Relaxed point defects in AlGaTe2 (R3m)

Each is one defect in a periodic cell, named by the atoms that it adds and removes. Nearby atoms may have rearranged, and its site needn't be the most stable one. Unless it was free, the lattice is the bulk crystal's, which may come from another functional.

One interstitial H atom (Al12Ga12HTe24, charge +1), relaxed in r2SCAN+rVV10:
49
Lattice="-8.1487 2.3523 -8.5615 -2.0372 -8.2331 -8.5615 -10.1859 1.1762 8.5615" pbc="T T T"
H -10.241 -5.834 -15.823
Ga -10.184 -5.873 -14.121
Te -12.31 -4.664 -13.296
Te -8.056 -4.649 -13.32
Te -4.152 -7.023 -9.863
Te -14.26 -3.526 -9.791
Te -10.195 -3.537 -9.807
Te -6.111 -3.523 -9.783
Te -8.164 -0.067 -9.831
Al -16.277 -4.728 -8.542
Al -12.224 -4.715 -8.542
Al -8.156 -4.706 -8.541
Al -4.066 -4.694 -8.544
Al -14.269 -1.173 -8.544
Al -10.229 -1.195 -8.549
Ga -16.251 -4.733 -6.067
Ga -12.214 -4.714 -6.067
Ga -8.147 -4.708 -6.068
Ga -4.056 -4.68 -6.068
Ga -14.269 -1.178 -6.068
Ga -10.232 -1.2 -6.074
Ga -6.069 -1.184 -6.072
Te -8.146 -7.059 -4.798
Te -14.244 -3.526 -4.794
Te -10.183 -3.535 -4.79
Te -6.102 -3.527 -4.803
Te -2.034 -3.524 -4.778
Te -8.156 -0.089 -4.763
Te -16.291 0.011 -4.785
Te -12.233 -0.01 -4.782
Te -4.069 -0.004 -4.776
Te -10.125 -5.841 -1.272
Te -4.089 -2.358 -1.262
Te -12.231 -2.347 -1.251
Te -14.259 1.175 -1.259
Te -8.152 -2.339 -1.24
Te -10.199 1.173 -1.243
Te -6.124 1.178 -1.239
Al -10.191 -3.493 0.014
Al -16.273 0.003 0.016
Al -12.229 0 0.023
Al -8.16 0.007 0.02
Al -4.1 -0.023 0.008
Ga -10.182 -3.475 2.49
Ga -12.214 0.002 2.506
Ga -8.148 0.002 2.496
Ga -4.101 -0.034 2.487
Te -10.178 1.177 3.777
Al -10.199 1.186 8.196

One interstitial H atom (Al12Ga12HTe24, charge -1), loosely relaxed in r2SCAN+rVV10:
49
Lattice="-8.1487 2.3523 -8.5615 -2.0372 -8.2331 -8.5615 -10.1859 1.1762 8.5615" pbc="T T T"
Ga -10.179 -5.874 -14.646
Te -12.204 -4.716 -13.325
Te -8.158 -4.722 -13.315
Te -4.08 -7.135 -9.85
Te -10.172 -3.554 -9.762
Te -14.252 -3.545 -9.756
Te -8.135 -0.067 -9.764
Te -6.004 -3.638 -9.667
Al -16.305 -4.709 -8.516
Al -12.208 -4.715 -8.504
Al -8.1 -4.72 -8.525
Al -6.103 -1.274 -8.534
Al -10.192 -1.196 -8.53
Ga -14.242 -1.183 -6.051
Ga -10.172 -1.179 -6.053
Ga -6.111 -1.174 -6.063
Ga -16.302 -4.688 -6.04
Ga -12.215 -4.699 -6.031
Ga -8.151 -4.709 -6.048
Ga -4.075 -4.678 -6.003
Te -8.13 -7.063 -4.773
Te -14.256 -3.529 -4.764
Te -10.177 -3.525 -4.761
Te -6.125 -3.516 -4.759
Te -16.272 -0.007 -4.751
Te -12.207 0.014 -4.791
Te -8.141 0 -4.785
Te -4.073 0.007 -4.789
Te -2.041 -3.512 -4.679
Te -12.227 -2.262 -1.357
Te -10.175 -5.939 -1.274
Te -4.104 -2.371 -1.202
Te -6.131 1.139 -1.196
Te -14.258 1.164 -1.177
Te -10.184 1.167 -1.178
Te -8.28 -2.444 -1.084
Al -6.172 -3.528 0.037
Al -8.159 -0.079 0.049
Al -4.07 -0.011 0.028
Al -18.329 3.523 -0.002
Al -12.22 -0.025 0.058
Al -13.811 -3.763 0.153
Al -10.637 -3.749 0.169
H -12.226 -4.507 0.648
Ga -12.214 -0.031 2.54
Ga -8.135 -0.007 2.524
Ga -4.048 0.016 2.504
Ga -10.186 -3.505 2.574
Te -10.178 1.179 3.792

One interstitial H atom (Al12Ga12HTe24, atomic moments summing to 0.6 μB), relaxed in r2SCAN+rVV10:
49
Lattice="-8.1487 2.3523 -8.5615 -2.0372 -8.2331 -8.5615 -10.1859 1.1762 8.5615" pbc="T T T"
H -10.2 -5.862 -15.9
Ga -10.154 -5.849 -14.124
Te -12.341 -4.641 -13.169
Te -7.993 -4.607 -13.148
Te -4.181 -7.013 -9.961
Te -8.168 -0.109 -9.96
Te -14.282 -3.526 -9.767
Te -10.198 -3.531 -9.797
Te -6.084 -3.518 -9.744
Al -12.23 -4.716 -8.55
Al -4.062 -4.754 -8.534
Al -16.339 -4.693 -8.533
Al -8.151 -4.701 -8.541
Al -14.271 -1.172 -8.53
Al -10.177 -1.169 -8.547
Al -6.143 -1.148 -8.545
Ga -4.072 -4.759 -6.054
Ga -12.209 -4.718 -6.08
Ga -8.146 -4.702 -6.067
Ga -14.257 -1.17 -6.063
Ga -10.159 -1.151 -6.058
Ga -6.141 -1.158 -6.066
Ga -16.326 -4.681 -6.044
Te -8.149 -7.064 -4.822
Te -14.238 -3.533 -4.821
Te -10.189 -3.522 -4.817
Te -6.096 -3.522 -4.829
Te -2.039 -3.536 -4.825
Te -16.286 0.024 -4.805
Te -12.218 0 -4.798
Te -4.092 0.004 -4.815
Te -8.144 -0.123 -4.644
Te -10.111 -5.829 -1.385
Te -12.232 -2.362 -1.22
Te -8.163 -2.361 -1.224
Te -4.078 -2.351 -1.225
Te -14.275 1.184 -1.226
Te -10.2 1.17 -1.248
Te -6.118 1.172 -1.215
Al -10.192 -3.558 0.023
Al -12.233 -0.001 0.017
Al -8.167 -0.004 0.016
Al -4.054 0.004 0.023
Ga -10.169 -3.554 2.513
Ga -12.237 0 2.489
Ga -8.156 0.009 2.487
Ga -4.034 0.008 2.512
Te -10.196 1.172 3.758
Al -10.205 1.167 8.117
